Relaxed structures from a DFT study of Ni(CH3C(O)CHC(CH2)O)(acac) adsorbed on Si-terminated NiSi2(111)

They can include metastable forms and reference structures, such as a clean host or a free molecule. Learned potentials proposed many of the starting structures, and made any amorphous part.

A slab (C10H13Ni49O4Si96), relaxed in rev-vdW-DF2 with the first 72 atoms held:
172
Lattice="13.3188 0 0 -6.6594 11.5344 0 0 0 30" pbc="T T F"
Si 2.22 0 6
Si 8.879 0 6
Si -1.11 1.922 6
Si 5.549 1.922 6
Si 2.22 3.845 6
Si 8.879 3.845 6
Si -1.11 5.767 6
Si 5.55 5.767 6
Si -4.44 7.69 6
Si 2.22 7.69 6
Si -1.11 9.612 6
Si 5.55 9.612 6
Ni 4.44 0 6.785
Ni 11.099 0 6.785
Ni 1.11 1.922 6.785
Ni 7.769 1.922 6.785
Ni -2.22 3.845 6.785
Ni 4.44 3.845 6.785
Ni 1.11 5.767 6.785
Ni 7.769 5.767 6.785
Ni -2.22 7.69 6.785
Ni 4.44 7.69 6.785
Ni -5.549 9.612 6.785
Ni 1.11 9.612 6.785
Si 0 0 7.57
Si 6.659 0 7.57
Si 3.33 1.922 7.57
Si 9.989 1.922 7.57
Si 0 3.845 7.57
Si 6.659 3.845 7.57
Si -3.33 5.767 7.57
Si 3.33 5.767 7.57
Si 0 7.69 7.57
Si 6.659 7.69 7.57
Si -3.33 9.612 7.57
Si 3.33 9.612 7.57
Si 4.44 0 9.139
Si 11.099 0 9.139
Si 1.11 1.922 9.139
Si 7.769 1.922 9.139
Si -2.22 3.845 9.139
Si 4.44 3.845 9.139
Si 1.11 5.767 9.139
Si 7.769 5.767 9.139
Si -2.22 7.69 9.139
Si 4.44 7.69 9.139
Si -5.549 9.612 9.139
Si 1.11 9.612 9.139
Ni 0 0 9.924
Ni 6.659 0 9.924
Ni 3.33 1.922 9.924
Ni 9.989 1.922 9.924
Ni 0 3.845 9.924
Ni 6.659 3.845 9.924
Ni -3.33 5.767 9.924
Ni 3.33 5.767 9.924
Ni 0 7.69 9.924
Ni 6.659 7.69 9.924
Ni -3.33 9.612 9.924
Ni 3.33 9.612 9.924
Si 2.22 0 10.709
Si 8.879 0 10.709
Si -1.11 1.922 10.709
Si 5.549 1.922 10.709
Si 2.22 3.845 10.709
Si 8.879 3.845 10.709
Si -1.11 5.767 10.709
Si 5.55 5.767 10.709
Si -4.44 7.69 10.709
Si 2.22 7.69 10.709
Si -1.11 9.612 10.709
Si 5.55 9.612 10.709
Si 0.006 0.002 12.291
Si 6.659 0.017 12.29
Si 3.339 1.927 12.284
Si 9.998 1.94 12.282
Si 0.014 3.856 12.278
Si 6.655 3.857 12.285
Si -3.33 5.786 12.28
Si 3.351 5.768 12.277
Si -0.011 7.703 12.281
Si 6.683 7.7 12.289
Si -3.324 9.622 12.283
Si 3.348 9.641 12.279
Ni -1.117 5.773 13.042
Ni 2.237 7.706 12.96
Ni 2.224 0.008 13.068
Ni 8.886 0.027 13.06
Ni -1.091 1.942 13.05
Ni 5.546 1.931 13.078
Ni 2.233 3.846 13.054
Ni 8.873 3.858 13.058
Ni 5.556 5.786 13.069
Ni -4.412 7.696 13.097
Ni -1.116 9.621 13.06
Ni 5.554 9.599 13.086
Si 11.118 0.012 13.827
Si 11.095 3.848 13.826
Si 1.124 5.787 13.785
Si 1.109 9.62 13.792
Si 1.12 1.938 13.866
Si 7.76 1.933 13.87
Si 4.441 3.859 13.883
Si 7.768 5.776 13.875
Si -2.191 7.7 13.934
Si 4.424 7.684 13.9
Si -5.539 9.612 13.876
Si -2.213 11.522 13.877
Si 2.189 7.748 15.26
Si -1.081 1.96 15.448
Si 8.872 3.858 15.439
Si -1.099 5.757 15.41
Si 2.213 0.027 15.453
Si 8.948 0.081 15.481
Si 5.538 1.946 15.487
Si 2.257 3.877 15.48
Si 5.558 5.795 15.478
Si -4.376 7.707 15.496
Si -1.051 9.597 15.532
Si 5.559 9.595 15.493
Ni 1.149 5.793 16.027
Ni 1.206 9.738 16.026
Ni 11.171 0.04 16.1
Ni -2.225 3.855 16.11
Ni 4.422 0.018 16.156
Ni 7.761 1.948 16.177
Ni 1.126 1.966 16.168
Ni 4.456 3.889 16.189
Ni 7.792 5.798 16.18
Ni 4.394 7.667 16.213
Ni -5.526 9.614 16.186
Ni -2.134 7.669 16.299
Si 0.034 0.041 16.902
Si 10.009 1.933 16.911
Si 3.334 1.961 16.934
Si 0.031 3.908 16.935
Si 6.661 3.869 16.91
Si -3.312 5.752 16.901
Si 6.629 7.695 16.931
Si -3.288 9.621 16.923
Si -0.002 11.52 16.936
Si 3.415 9.679 16.97
Si 3.247 5.771 17.136
Ni 1.9 7.766 17.45
Si -0.213 6.939 17.518
O -0.168 11.343 18.623
O 3.064 5.547 18.805
O -0.341 5.892 18.833
C -0.022 4.474 18.851
C 3.649 9.839 18.932
H -2.141 4.071 19.138
O 1.498 8.87 19.059
H 4.172 8.899 19.17
H 4.232 10.72 19.223
C 2.255 9.841 19.377
H 6.922 2.284 19.547
H -1.078 2.697 19.546
C 1.264 4.07 19.517
C 2.553 4.489 19.508
C 7.283 0.188 19.648
C -1.179 3.794 19.587
H 4.451 3.538 19.742
C 1.737 11.035 20.022
H 1.124 3.195 20.158
C 6.859 1.467 20.288
C 3.606 3.862 20.371
H 5.803 1.391 20.592
H -1.171 4.114 20.642
H 2.382 11.51 20.764
H 3.22 3.004 20.936
H 3.999 4.611 21.078
H 7.475 1.719 21.159

A slab (C10H13Ni49O4Si96), relaxed in rev-vdW-DF2 with the first 72 atoms held:
172
Lattice="13.3188 0 0 -6.6594 11.5344 0 0 0 30" pbc="T T F"
Si 2.22 0 6
Si 8.879 0 6
Si -1.11 1.922 6
Si 5.549 1.922 6
Si 2.22 3.845 6
Si 8.879 3.845 6
Si -1.11 5.767 6
Si 5.55 5.767 6
Si -4.44 7.69 6
Si 2.22 7.69 6
Si -1.11 9.612 6
Si 5.55 9.612 6
Ni 4.44 0 6.785
Ni 11.099 0 6.785
Ni 1.11 1.922 6.785
Ni 7.769 1.922 6.785
Ni -2.22 3.845 6.785
Ni 4.44 3.845 6.785
Ni 1.11 5.767 6.785
Ni 7.769 5.767 6.785
Ni -2.22 7.69 6.785
Ni 4.44 7.69 6.785
Ni -5.549 9.612 6.785
Ni 1.11 9.612 6.785
Si 0 0 7.57
Si 6.659 0 7.57
Si 3.33 1.922 7.57
Si 9.989 1.922 7.57
Si 0 3.845 7.57
Si 6.659 3.845 7.57
Si -3.33 5.767 7.57
Si 3.33 5.767 7.57
Si 0 7.69 7.57
Si 6.659 7.69 7.57
Si -3.33 9.612 7.57
Si 3.33 9.612 7.57
Si 4.44 0 9.139
Si 11.099 0 9.139
Si 1.11 1.922 9.139
Si 7.769 1.922 9.139
Si -2.22 3.845 9.139
Si 4.44 3.845 9.139
Si 1.11 5.767 9.139
Si 7.769 5.767 9.139
Si -2.22 7.69 9.139
Si 4.44 7.69 9.139
Si -5.549 9.612 9.139
Si 1.11 9.612 9.139
Ni 0 0 9.924
Ni 6.659 0 9.924
Ni 3.33 1.922 9.924
Ni 9.989 1.922 9.924
Ni 0 3.845 9.924
Ni 6.659 3.845 9.924
Ni -3.33 5.767 9.924
Ni 3.33 5.767 9.924
Ni 0 7.69 9.924
Ni 6.659 7.69 9.924
Ni -3.33 9.612 9.924
Ni 3.33 9.612 9.924
Si 2.22 0 10.709
Si 8.879 0 10.709
Si -1.11 1.922 10.709
Si 5.549 1.922 10.709
Si 2.22 3.845 10.709
Si 8.879 3.845 10.709
Si -1.11 5.767 10.709
Si 5.55 5.767 10.709
Si -4.44 7.69 10.709
Si 2.22 7.69 10.709
Si -1.11 9.612 10.709
Si 5.55 9.612 10.709
Si 0.007 0.004 12.277
Si 6.667 0.013 12.278
Si 3.334 1.934 12.281
Si 9.995 1.932 12.287
Si 0.009 3.854 12.283
Si 6.664 3.853 12.285
Si -3.323 5.779 12.284
Si 3.336 5.777 12.281
Si 0.008 7.705 12.275
Si 6.668 7.694 12.275
Si -3.324 9.63 12.279
Si 3.333 9.615 12.283
Ni 8.883 3.856 13.049
Ni -1.098 5.781 13.042
Ni 2.218 0.015 13.076
Ni 8.884 0.006 13.065
Ni -1.098 1.921 13.052
Ni 5.553 1.929 13.062
Ni 2.23 3.856 13.065
Ni 5.556 5.776 13.066
Ni -4.433 7.707 13.055
Ni 2.222 7.691 13.076
Ni -1.106 9.627 13.06
Ni 5.557 9.608 13.058
Si -2.212 3.845 13.839
Si -2.211 7.694 13.835
Si 4.448 11.532 13.827
Si 4.442 0.008 13.861
Si 1.107 1.941 13.875
Si 7.774 1.935 13.852
Si 4.447 3.849 13.865
Si 1.103 5.762 13.876
Si 7.776 5.771 13.851
Si 4.441 7.685 13.864
Si -5.545 9.615 13.86
Si 1.11 9.615 13.861
Si -1.126 5.764 15.438
Si -4.442 7.711 15.438
Si -1.103 9.625 15.442
Si 5.564 9.593 15.439
Si 2.205 0.024 15.46
Si 8.879 0.003 15.464
Si 5.555 1.922 15.463
Si 12.214 1.905 15.454
Si 2.235 3.857 15.462
Si 8.866 3.851 15.467
Si 5.555 5.774 15.47
Si 2.209 7.673 15.462
Ni 7.77 1.929 16.137
Ni 11.084 3.799 16.103
Ni 7.778 5.789 16.141
Ni -2.223 7.698 16.127
Ni 4.456 11.503 16.108
Ni 4.432 -0.001 16.171
Ni 1.092 1.968 16.188
Ni 4.466 3.849 16.161
Ni 1.09 5.744 16.195
Ni 4.433 7.682 16.175
Ni -5.55 9.626 16.176
Ni 1.108 9.613 16.175
Si -0.006 0.018 16.918
Si 6.674 0.033 16.922
Si 3.327 1.936 16.881
Si 10.011 1.889 16.932
Si 3.326 5.747 16.925
Si 9.992 5.759 16.915
Si -0.011 7.686 16.894
Si 6.674 7.677 16.914
Si -3.321 9.602 16.885
Si 3.34 9.613 16.879
Si -0.099 3.888 17.04
Si 6.702 3.871 17.003
Ni -2.055 4.743 18.369
O 6.764 3.963 18.7
C 10.155 1.664 18.869
O -0.256 3.759 18.852
H 9.815 0.643 19.094
H 11.225 1.791 19.097
H 2.435 3.394 19.09
H 4.841 2.156 19.308
C 9.305 2.719 19.464
O 9.69 3.909 19.496
C 6.809 2.944 19.598
O -1.719 6.167 19.621
C 0.604 4.237 19.779
C 7.971 2.335 19.934
C 1.806 3.386 20
C 5.477 2.533 20.129
H 1.509 2.338 20.164
C -0.673 6.357 20.294
C 0.405 5.414 20.446
H 0.155 8.321 20.38
H 7.907 1.434 20.549
H 4.966 3.413 20.551
H 2.404 3.744 20.846
H 5.568 1.757 20.899
C -0.529 7.692 20.977
H -1.503 8.192 21.027
H 1.184 5.692 21.158
H -0.096 7.593 21.982

A slab (C10H13Ni49O4Si96, net moment 0.9 μB), relaxed in rev-vdW-DF2 with the first 72 atoms held:
172
Lattice="13.3188 0 0 -6.6594 11.5344 0 0 0 30" pbc="T T F"
Si 2.22 0 6
Si 8.879 0 6
Si -1.11 1.922 6
Si 5.549 1.922 6
Si 2.22 3.845 6
Si 8.879 3.845 6
Si -1.11 5.767 6
Si 5.55 5.767 6
Si -4.44 7.69 6
Si 2.22 7.69 6
Si -1.11 9.612 6
Si 5.55 9.612 6
Ni 4.44 0 6.785
Ni 11.099 0 6.785
Ni 1.11 1.922 6.785
Ni 7.769 1.922 6.785
Ni -2.22 3.845 6.785
Ni 4.44 3.845 6.785
Ni 1.11 5.767 6.785
Ni 7.769 5.767 6.785
Ni -2.22 7.69 6.785
Ni 4.44 7.69 6.785
Ni -5.549 9.612 6.785
Ni 1.11 9.612 6.785
Si 0 0 7.57
Si 6.659 0 7.57
Si 3.33 1.922 7.57
Si 9.989 1.922 7.57
Si 0 3.845 7.57
Si 6.659 3.845 7.57
Si -3.33 5.767 7.57
Si 3.33 5.767 7.57
Si 0 7.69 7.57
Si 6.659 7.69 7.57
Si -3.33 9.612 7.57
Si 3.33 9.612 7.57
Si 4.44 0 9.139
Si 11.099 0 9.139
Si 1.11 1.922 9.139
Si 7.769 1.922 9.139
Si -2.22 3.845 9.139
Si 4.44 3.845 9.139
Si 1.11 5.767 9.139
Si 7.769 5.767 9.139
Si -2.22 7.69 9.139
Si 4.44 7.69 9.139
Si -5.549 9.612 9.139
Si 1.11 9.612 9.139
Ni 0 0 9.924
Ni 6.659 0 9.924
Ni 3.33 1.922 9.924
Ni 9.989 1.922 9.924
Ni 0 3.845 9.924
Ni 6.659 3.845 9.924
Ni -3.33 5.767 9.924
Ni 3.33 5.767 9.924
Ni 0 7.69 9.924
Ni 6.659 7.69 9.924
Ni -3.33 9.612 9.924
Ni 3.33 9.612 9.924
Si 2.22 0 10.709
Si 8.879 0 10.709
Si -1.11 1.922 10.709
Si 5.549 1.922 10.709
Si 2.22 3.845 10.709
Si 8.879 3.845 10.709
Si -1.11 5.767 10.709
Si 5.55 5.767 10.709
Si -4.44 7.69 10.709
Si 2.22 7.69 10.709
Si -1.11 9.612 10.709
Si 5.55 9.612 10.709
Si 0.006 0.01 12.275
Si 6.666 0.014 12.286
Si 3.33 1.936 12.279
Si 9.994 1.933 12.282
Si 0.006 3.853 12.279
Si 6.664 3.856 12.279
Si -3.327 5.771 12.283
Si 3.337 5.778 12.275
Si 0.005 7.703 12.28
Si 6.676 7.694 12.277
Si -3.323 9.622 12.277
Si 3.341 9.622 12.283
Ni 8.89 0.011 13.048
Ni 2.221 0.007 13.063
Ni -1.103 1.927 13.064
Ni 5.547 1.938 13.057
Ni 8.876 3.845 13.071
Ni 2.224 3.861 13.072
Ni -1.104 5.775 13.055
Ni 5.553 5.778 13.067
Ni -4.424 7.696 13.075
Ni 2.226 7.698 13.061
Ni -1.111 9.623 13.06
Ni 5.568 9.614 13.055
Si 4.442 0.008 13.843
Si 11.102 0 13.837
Si -2.219 3.85 13.836
Si 1.113 1.928 13.855
Si 7.766 1.915 13.86
Si 4.444 3.85 13.863
Si 1.109 5.781 13.859
Si 7.773 5.769 13.86
Si -2.204 7.694 13.873
Si 4.444 7.695 13.85
Si -5.54 9.611 13.86
Si 1.109 9.626 13.853
Si 2.213 0.004 15.446
Si -1.112 5.761 15.441
Si 2.233 7.703 15.438
Si 5.582 9.614 15.434
Si 8.899 0.014 15.457
Si -1.101 1.925 15.459
Si 5.549 1.937 15.455
Si 8.867 3.841 15.47
Si 2.218 3.867 15.454
Si 5.556 5.77 15.452
Si -4.41 7.691 15.46
Si -1.12 9.638 15.459
Ni 4.434 0.015 16.134
Ni -2.219 3.853 16.12
Ni 1.096 9.64 16.14
Ni 4.452 11.522 16.124
Ni 1.114 1.934 16.164
Ni 7.758 1.901 16.151
Ni 4.44 3.863 16.176
Ni 1.105 5.796 16.167
Ni 7.772 5.774 16.169
Ni -2.18 7.697 16.19
Ni 4.449 7.702 16.157
Ni -5.526 9.609 16.175
Si 3.331 1.925 16.879
Si 10.008 1.942 16.934
Si 6.672 3.82 16.93
Si -0.007 3.858 16.903
Si -3.317 5.767 16.903
Si 3.321 5.787 16.917
Si 0.038 7.737 16.94
Si 6.661 7.693 16.89
Si -3.299 9.621 16.926
Si 3.325 9.61 16.89
Si 6.649 11.531 16.909
Si 0.004 11.512 16.993
Ni 1.81 9.534 18.584
O 0.429 7.97 18.693
O -0.289 11.412 18.703
C 10.066 1.946 18.895
H -0.97 5.616 18.88
O 2.614 11.286 19.106
H 11.077 1.607 19.163
H 9.874 2.973 19.236
C 9.013 0.976 19.273
H 4.562 1.687 19.519
C 6.536 0.879 19.592
H -1.808 6.951 19.687
C 0.321 7.097 19.718
C 7.747 1.471 19.781
C -0.928 6.292 19.755
O 2.793 8.752 20.076
C 5.278 1.304 20.268
H 7.781 2.391 20.368
C 1.321 6.954 20.639
H 4.799 0.432 20.74
H -0.983 5.684 20.666
C 2.556 7.689 20.703
H 5.463 2.076 21.025
H 4.207 6.384 21.009
H 1.171 6.184 21.395
C 3.654 7.149 21.58
H 4.353 7.951 21.843
H 3.26 6.667 22.485

A slab (C10H13Ni49O4Si96), relaxed in rev-vdW-DF2 with the first 72 atoms held:
172
Lattice="13.3188 0 0 -6.6594 11.5344 0 0 0 30" pbc="T T F"
Si 2.22 0 6
Si 8.879 0 6
Si -1.11 1.922 6
Si 5.549 1.922 6
Si 2.22 3.845 6
Si 8.879 3.845 6
Si -1.11 5.767 6
Si 5.55 5.767 6
Si -4.44 7.69 6
Si 2.22 7.69 6
Si -1.11 9.612 6
Si 5.55 9.612 6
Ni 4.44 0 6.785
Ni 11.099 0 6.785
Ni 1.11 1.922 6.785
Ni 7.769 1.922 6.785
Ni -2.22 3.845 6.785
Ni 4.44 3.845 6.785
Ni 1.11 5.767 6.785
Ni 7.769 5.767 6.785
Ni -2.22 7.69 6.785
Ni 4.44 7.69 6.785
Ni -5.549 9.612 6.785
Ni 1.11 9.612 6.785
Si 0 0 7.57
Si 6.659 0 7.57
Si 3.33 1.922 7.57
Si 9.989 1.922 7.57
Si 0 3.845 7.57
Si 6.659 3.845 7.57
Si -3.33 5.767 7.57
Si 3.33 5.767 7.57
Si 0 7.69 7.57
Si 6.659 7.69 7.57
Si -3.33 9.612 7.57
Si 3.33 9.612 7.57
Si 4.44 0 9.139
Si 11.099 0 9.139
Si 1.11 1.922 9.139
Si 7.769 1.922 9.139
Si -2.22 3.845 9.139
Si 4.44 3.845 9.139
Si 1.11 5.767 9.139
Si 7.769 5.767 9.139
Si -2.22 7.69 9.139
Si 4.44 7.69 9.139
Si -5.549 9.612 9.139
Si 1.11 9.612 9.139
Ni 0 0 9.924
Ni 6.659 0 9.924
Ni 3.33 1.922 9.924
Ni 9.989 1.922 9.924
Ni 0 3.845 9.924
Ni 6.659 3.845 9.924
Ni -3.33 5.767 9.924
Ni 3.33 5.767 9.924
Ni 0 7.69 9.924
Ni 6.659 7.69 9.924
Ni -3.33 9.612 9.924
Ni 3.33 9.612 9.924
Si 2.22 0 10.709
Si 8.879 0 10.709
Si -1.11 1.922 10.709
Si 5.549 1.922 10.709
Si 2.22 3.845 10.709
Si 8.879 3.845 10.709
Si -1.11 5.767 10.709
Si 5.55 5.767 10.709
Si -4.44 7.69 10.709
Si 2.22 7.69 10.709
Si -1.11 9.612 10.709
Si 5.55 9.612 10.709
Si 0.014 0.001 12.276
Si 6.661 0.002 12.289
Si 3.331 1.936 12.278
Si 10.002 1.929 12.28
Si 0.008 3.854 12.281
Si 6.665 3.859 12.279
Si -3.319 5.799 12.274
Si 3.342 5.774 12.28
Si 0.012 7.704 12.283
Si 6.663 7.708 12.282
Si -3.32 9.621 12.284
Si 3.341 9.627 12.28
Ni -1.09 1.913 13.032
Ni 8.901 3.874 13.018
Ni 2.232 0.008 13.07
Ni 8.885 0.002 13.06
Ni 5.543 1.927 13.051
Ni 2.22 3.856 13.072
Ni -1.1 5.782 13.053
Ni 5.562 5.782 13.068
Ni -4.443 7.707 13.067
Ni 2.239 7.697 13.058
Ni -1.108 9.608 13.087
Ni 5.551 9.631 13.087
Si 7.781 1.944 13.779
Si -2.2 3.833 13.828
Si 1.111 5.78 13.844
Si 1.123 9.62 13.85
Si 4.449 0.002 13.869
Si 11.092 0.024 13.889
Si 1.108 1.923 13.854
Si 4.444 3.851 13.857
Si 7.787 5.764 13.861
Si -2.229 7.68 13.883
Si 4.45 7.697 13.866
Si -5.546 9.619 13.873
Si -1.084 1.908 15.435
Si 8.927 3.873 15.399
Si -1.106 5.801 15.44
Si 2.235 7.711 15.438
Si 2.252 0.01 15.454
Si 8.874 0.046 15.484
Si 5.542 1.946 15.454
Si 2.235 3.86 15.469
Si 5.563 5.795 15.455
Si -4.455 7.717 15.463
Si -1.121 9.585 15.491
Si 5.535 9.669 15.477
Ni 7.772 1.999 16.023
Ni 1.144 1.925 16.149
Ni -2.112 3.836 16.073
Ni 1.117 5.795 16.137
Ni 1.113 9.616 16.138
Ni 11.065 0.082 16.22
Ni 4.444 3.875 16.17
Ni 7.79 5.783 16.172
Ni -2.265 7.648 16.208
Ni 4.453 7.728 16.177
Ni -5.557 9.655 16.181
Ni -2.189 11.53 16.177
Si -0.019 0.044 16.901
Si 6.717 0.068 16.925
Si 3.357 1.927 16.92
Si 6.692 3.844 16.881
Si 0.031 3.851 16.925
Si 3.334 5.793 16.893
Si -0.009 7.702 16.901
Si 6.682 7.7 16.907
Si -3.321 9.614 16.925
Si 3.32 9.659 16.913
Si 9.996 5.603 16.98
Si 9.819 1.96 17.25
Ni 10.645 3.862 18.413
O 9.144 1.253 18.734
C 7.024 0.202 18.877
C 0.33 3.858 18.94
C 7.883 1.371 19.149
H 1.421 3.85 19.083
H 0.881 10.795 19.118
H 6.05 0.25 19.382
O 11.773 2.453 19.36
O -1.525 5.285 19.404
H 1.434 1.393 19.535
C -0.317 2.628 19.461
C -0.299 5.097 19.476
H 1.469 6.313 19.502
C 7.362 2.535 19.686
O 9.246 4.036 19.781
H 6.809 5.501 19.869
H 6.313 2.487 19.987
C 8.038 3.765 20.001
C 0.54 1.606 20.143
C 0.593 6.104 20.138
H -0.03 0.685 20.317
H 0.041 7.029 20.34
C 7.217 4.848 20.663
H 0.891 2.011 21.108
H 0.973 5.685 21.085
H 6.375 4.45 21.244
H 7.865 5.466 21.297

A slab (C10H13Ni49O4Si96), relaxed in rev-vdW-DF2 with the first 72 atoms held:
172
Lattice="13.3188 0 0 -6.6594 11.5344 0 0 0 30" pbc="T T F"
Si 2.22 0 6
Si 8.879 0 6
Si -1.11 1.922 6
Si 5.549 1.922 6
Si 2.22 3.845 6
Si 8.879 3.845 6
Si -1.11 5.767 6
Si 5.55 5.767 6
Si -4.44 7.69 6
Si 2.22 7.69 6
Si -1.11 9.612 6
Si 5.55 9.612 6
Ni 4.44 0 6.785
Ni 11.099 0 6.785
Ni 1.11 1.922 6.785
Ni 7.769 1.922 6.785
Ni -2.22 3.845 6.785
Ni 4.44 3.845 6.785
Ni 1.11 5.767 6.785
Ni 7.769 5.767 6.785
Ni -2.22 7.69 6.785
Ni 4.44 7.69 6.785
Ni -5.549 9.612 6.785
Ni 1.11 9.612 6.785
Si 0 0 7.57
Si 6.659 0 7.57
Si 3.33 1.922 7.57
Si 9.989 1.922 7.57
Si 0 3.845 7.57
Si 6.659 3.845 7.57
Si -3.33 5.767 7.57
Si 3.33 5.767 7.57
Si 0 7.69 7.57
Si 6.659 7.69 7.57
Si -3.33 9.612 7.57
Si 3.33 9.612 7.57
Si 4.44 0 9.139
Si 11.099 0 9.139
Si 1.11 1.922 9.139
Si 7.769 1.922 9.139
Si -2.22 3.845 9.139
Si 4.44 3.845 9.139
Si 1.11 5.767 9.139
Si 7.769 5.767 9.139
Si -2.22 7.69 9.139
Si 4.44 7.69 9.139
Si -5.549 9.612 9.139
Si 1.11 9.612 9.139
Ni 0 0 9.924
Ni 6.659 0 9.924
Ni 3.33 1.922 9.924
Ni 9.989 1.922 9.924
Ni 0 3.845 9.924
Ni 6.659 3.845 9.924
Ni -3.33 5.767 9.924
Ni 3.33 5.767 9.924
Ni 0 7.69 9.924
Ni 6.659 7.69 9.924
Ni -3.33 9.612 9.924
Ni 3.33 9.612 9.924
Si 2.22 0 10.709
Si 8.879 0 10.709
Si -1.11 1.922 10.709
Si 5.549 1.922 10.709
Si 2.22 3.845 10.709
Si 8.879 3.845 10.709
Si -1.11 5.767 10.709
Si 5.55 5.767 10.709
Si -4.44 7.69 10.709
Si 2.22 7.69 10.709
Si -1.11 9.612 10.709
Si 5.55 9.612 10.709
Si -0.004 0.012 12.28
Si 6.675 0.014 12.28
Si 10.001 1.933 12.281
Si 3.338 1.953 12.282
Si 0.008 3.857 12.275
Si 6.67 3.867 12.282
Si -3.321 5.781 12.28
Si 3.336 5.785 12.285
Si 0.012 7.691 12.274
Si 6.664 7.7 12.286
Si -3.325 9.621 12.284
Si 3.336 9.625 12.279
Ni 2.214 0.025 13.026
Ni -1.088 9.609 13.031
Ni 8.887 0.011 13.067
Ni -1.101 1.939 13.076
Ni 5.568 1.946 13.05
Ni 2.219 3.867 13.066
Ni 8.894 3.854 13.057
Ni -1.101 5.769 13.065
Ni 5.551 5.779 13.074
Ni -4.436 7.696 13.066
Ni 2.223 7.708 13.077
Ni 5.548 9.617 13.066
Si 4.445 0.007 13.757
Si -2.213 7.698 13.843
Si -5.543 9.629 13.822
Si 11.105 0.006 13.863
Si 1.123 1.935 13.867
Si 7.777 1.932 13.853
Si 4.438 3.848 13.869
Si -2.217 3.854 13.873
Si 1.114 5.779 13.872
Si 7.773 5.775 13.852
Si 4.443 7.696 13.871
Si 1.111 9.627 13.876
Si 2.226 0.023 15.426
Si 8.882 3.854 15.438
Si -1.095 5.779 15.449
Si -1.1 9.604 15.426
Si 8.907 0.012 15.467
Si -1.09 1.942 15.464
Si 5.564 1.945 15.461
Si 2.217 3.878 15.469
Si 5.541 5.763 15.48
Si -4.437 7.716 15.486
Si 2.227 7.72 15.464
Si 5.559 9.625 15.47
Ni -2.202 11.533 15.985
Ni 7.761 5.765 16.141
Ni -2.211 7.698 16.139
Ni -5.531 9.648 16.091
Ni 11.122 0.018 16.174
Ni 1.135 1.947 16.171
Ni 7.784 1.931 16.152
Ni 4.424 3.831 16.176
Ni -2.214 3.865 16.187
Ni 1.114 5.805 16.185
Ni 4.446 7.7 16.172
Ni 1.109 9.65 16.191
Si 0.043 0.004 16.902
Si 6.608 0.04 16.93
Si 9.989 1.935 16.9
Si 6.656 3.847 16.924
Si 0.021 3.855 16.922
Si 3.348 5.771 16.926
Si 9.966 5.804 16.878
Si -0.013 7.731 16.905
Si 3.337 9.625 16.926
Si -3.27 9.714 16.928
Si 3.376 1.855 16.964
Si 6.693 7.727 16.952
O 6.269 0.301 18.574
O 3.63 1.583 18.597
C 6.799 7.859 18.911
H 6.115 8.681 19.172
Ni -2.989 10.052 19.22
H 6.434 6.904 19.316
C 8.198 8.176 19.306
O -4.803 9.427 19.314
C 3.397 0.614 19.546
H -1.219 5.916 19.479
H 1.256 0.735 19.597
C 9.102 7.115 19.565
H 0.401 9.482 19.614
C -0.915 11.164 19.614
H 8.678 6.115 19.652
O -2.192 8.362 19.703
C -2.841 7.265 19.823
C -2.017 6.071 20.225
C -2.145 11.533 20.197
C 2.108 0.832 20.288
H -2.615 5.156 20.308
C 0.045 10.257 20.313
H 0.924 10.841 20.631
H 2.086 1.855 20.702
H 1.975 0.103 21.097
H -1.522 6.275 21.186
H -0.41 9.762 21.177
H -2.318 11.148 21.209
